Relaxed surfaces of BaHf6Ta2Sb4S24 (P-1)

Miller indices refer to the conventional cell with roughly a = 9.3 Å, b = 7.3 Å, c = 27.9 Å, alpha = 90.4°, beta = 88.6°, gamma = 89.8°. A slab's termination, or an adsorbate's site, needn't be the most stable one. Unless it was free, the lattice is the bulk crystal's, which may come from another functional.

A (01-1) slab (4 Ba, 24 Hf, 96 S, 16 Sb and 8 Ta atoms), relaxed in r2SCAN with the first 60 atoms held:
148
Lattice="9.2722 0 0 0.6401 28.7894 0 0 0 29.7906" pbc="T T F"
S 3.135 7.384 12.218
S 1.731 0.094 12.253
S 3.515 21.802 12.275
Hf 7.77 6.524 12.38
Ta 6.589 14.067 12.444
Hf 8.368 21.206 12.484
Hf 6.721 28.258 12.471
S 6.891 4.347 12.992
S 7.221 11.763 12.996
S 7.334 18.933 13
S 7.653 26.066 13.012
S 2.326 3.564 13.204
S 2.862 25.383 13.195
S 2.618 10.782 13.277
S 2.582 18.007 13.28
Ta 3.072 1.356 13.599
Hf 2.004 23.145 13.733
Hf 3.507 15.764 13.811
Hf 1.597 8.549 13.929
S 7.871 15.255 13.93
S 6.855 22.44 13.962
S 7.642 0.639 14.112
S 6.307 7.724 14.073
S 0.276 6.402 14.298
S 4.869 13.632 14.319
S 0.729 20.904 14.374
S 5.072 28.152 14.435
Ba 4.712 20.074 14.568
Sb 9.148 26.995 14.669
Sb 5.474 5.19 14.776
Sb 4.462 25.411 15.014
Sb 0.788 3.606 15.122
Ba 5.224 10.527 15.222
S 4.864 2.448 15.355
S 9.207 9.696 15.417
S 5.067 16.968 15.472
S 9.66 24.198 15.493
S 1.654 1.172 15.679
S 3.629 22.877 15.717
S 3.081 8.16 15.829
S 2.065 15.346 15.861
Hf 8.339 22.052 15.861
Hf 6.429 14.837 15.98
Hf 7.932 7.455 16.058
Ta 6.224 0.455 16.191
S 7.354 12.593 16.511
S 7.318 19.818 16.514
S 7.074 5.218 16.596
S 7.61 27.037 16.587
S 2.283 4.534 16.778
S 2.602 11.667 16.79
S 2.716 18.838 16.795
S 3.046 26.253 16.799
Hf 3.215 2.342 17.32
Hf 1.568 9.394 17.306
Ta 3.347 16.534 17.346
Hf 2.166 24.076 17.41
S 7.565 1.717 17.538
S 6.421 8.798 17.515
S 6.801 23.216 17.573
Sb 1.326 2.227 7.728
Sb 4.053 23.988 7.887
S 5.056 28.613 8.042
S 9.227 7.464 8.11
S 0.644 21.839 8.072
S 8.391 3.299 8.198
Ba 5.477 8.369 8.232
S 4.901 14.667 8.164
S 3.321 6.404 8.566
S 6.337 24.933 8.604
S 4.119 21.689 8.666
S 0.996 0.054 8.781
S 1.703 13.486 8.962
Hf 8.4 5.502 9.149
S 7.24 10.866 9.13
S 7.629 18.004 9.13
Hf 8.703 20.217 9.209
Hf 6.183 13.08 9.325
Ta 6.128 27.123 9.348
S 2.896 2.887 9.456
S 2.817 9.819 9.543
S 2.595 16.963 9.558
S 2.503 24.642 9.596
Hf 1.806 7.515 9.883
Ta 3.201 14.685 9.964
Hf 2.988 0.543 10.09
Hf 2.208 22.262 10.127
S 7.924 28.174 10.244
S 6.446 6.358 10.264
S 6.9 21.302 10.378
S 7.939 14.187 10.514
Sb 6.109 18.882 10.86
S 0.53 5.52 11.042
S 4.618 12.803 11.046
S 0.946 19.975 11.004
S 4.755 27.073 11.139
Sb 8.784 11.195 11.174
Sb 1.153 17.073 11.528
Sb 4.028 9.642 11.653
S 9.163 8.798 11.769
S 5.145 15.944 11.845
S 9.656 23.275 11.804
S 4.758 1.63 11.91
S 1.921 14.658 12.169
S 8.015 15.943 17.622
S 4.537 0.181 17.88
S 4.791 14.656 17.946
S 0.28 7.326 17.987
S 0.773 21.802 18.021
Sb 5.908 20.958 18.137
Sb 8.783 13.527 18.262
Sb 1.152 19.406 18.616
S 5.181 3.527 18.652
S 5.318 17.797 18.745
S 9.406 25.08 18.748
S 8.99 10.626 18.787
Sb 3.827 11.718 18.931
S 1.997 16.413 19.277
S 3.036 9.298 19.412
S 2.012 2.427 19.547
S 3.49 24.243 19.527
Hf 6.308 1.268 19.7
Hf 7.728 8.338 19.663
Ta 6.735 15.915 19.827
Hf 8.13 23.085 19.908
S 7.433 5.958 20.195
S 7.341 13.637 20.232
S 7.119 20.782 20.248
S 7.041 27.713 20.334
Ta 3.808 3.477 20.443
Hf 3.753 17.52 20.466
Hf 1.233 10.383 20.581
Hf 1.536 25.099 20.641
S 2.307 12.597 20.661
S 2.696 19.734 20.66
S 8.233 17.115 20.829
S 8.3 1.757 21.01
S 5.817 8.912 21.125
S 3.599 5.667 21.186
S 6.615 24.197 21.224
S 5.035 15.934 21.627
Ba 4.459 22.232 21.559
S 1.545 27.301 21.592
S 4.88 1.987 21.748
S 9.292 8.761 21.718
S 0.709 23.137 21.681
Sb 5.883 6.612 21.904
Sb 8.61 28.374 22.062
